Relaxed crystal structures

SnTe (Pnma), relaxed in vdW-DF-cx:
{"group": "Pnma", "cell": {"a": 12.074, "b": 4.456, "c": 4.569}, "sites": [["Sn", "4c", 0.1171, 0.25, 0.0651], ["Te", "4c", 0.3605, 0.25, 0.0138]]}

YTe2 (P4/nmm), relaxed in vdW-DF-cx:
{"group": "P4/nmm", "origin": 1, "cell": {"a": 4.402, "c": 8.777}, "sites": [["Y", "2c", 0, 0.5, 0.2699], ["Te", "2c", 0, 0.5, 0.6289], ["Te", "2a", 0, 0, 0]]}

CsTh2Te6 (Immm), relaxed in vdW-DF-cx:
{"group": "Immm", "cell": {"a": 4.4, "b": 6.159, "c": 24.609}, "sites": [["Cs", "2c", 0.5, 0.5, 0], ["Th", "4j", 0.5, 0, 0.1816], ["Te", "4i", 0, 0, 0.2746], ["Te", "8l", 0, 0.2471, 0.1103]]}

Zr2AsTe2 (R-3m), relaxed in vdW-DF-cx:
{"group": "R-3m", "cell": {"a": 3.858, "c": 29.226}, "sites": [["As", "3a", 0, 0, 0], ["Zr", "6c", 0, 0, 0.3851], ["Te", "6c", 0, 0, 0.218]]}

TlY2Te6 (I4/mmm), relaxed in vdW-DF-cx:
{"group": "I4/mmm", "cell": {"a": 4.399, "c": 28.714}, "sites": [["Tl", "2a", 0, 0, 0], ["Y", "4e", 0, 0, 0.32], ["Te", "4e", 0, 0, 0.2107], ["Te", "8g", 0, 0.5, 0.0958]]}

TlLu2Te6 (I4/mmm), relaxed in vdW-DF-cx:
{"group": "I4/mmm", "cell": {"a": 4.373, "c": 28.413}, "sites": [["Tl", "2a", 0, 0, 0], ["Lu", "4e", 0, 0, 0.3193], ["Te", "4e", 0, 0, 0.2114], ["Te", "8g", 0, 0.5, 0.0971]]}

ThSbTe (P4/nmm), relaxed in vdW-DF-cx:
{"group": "P4/nmm", "origin": 1, "cell": {"a": 4.4, "c": 9.044}, "sites": [["Th", "2c", 0, 0.5, 0.2665], ["Te", "2c", 0, 0.5, 0.6311], ["Sb", "2a", 0, 0, 0]]}

Y2InTe6 (I4/mmm), relaxed in vdW-DF-cx:
{"group": "I4/mmm", "cell": {"a": 4.394, "c": 28.627}, "sites": [["In", "2a", 0, 0, 0], ["Y", "4e", 0, 0, 0.3201], ["Te", "4e", 0, 0, 0.2106], ["Te", "8g", 0, 0.5, 0.0951]]}

KTh2Te6 (I4/mmm), relaxed in vdW-DF-cx:
{"group": "I4/mmm", "cell": {"a": 4.568, "c": 28.264}, "sites": [["K", "2a", 0, 0, 0], ["Th", "4e", 0, 0, 0.3241], ["Te", "4e", 0, 0, 0.2094], ["Te", "8g", 0, 0.5, 0.0963]]}

TlY2Te6 (I4/mmm), relaxed in r2SCAN+rVV10:
{"group": "I4/mmm", "cell": {"a": 4.424, "c": 28.996}, "sites": [["Tl", "2a", 0, 0, 0], ["Y", "4e", 0, 0, 0.3197], ["Te", "4e", 0, 0, 0.2108], ["Te", "8g", 0, 0.5, 0.0956]]}
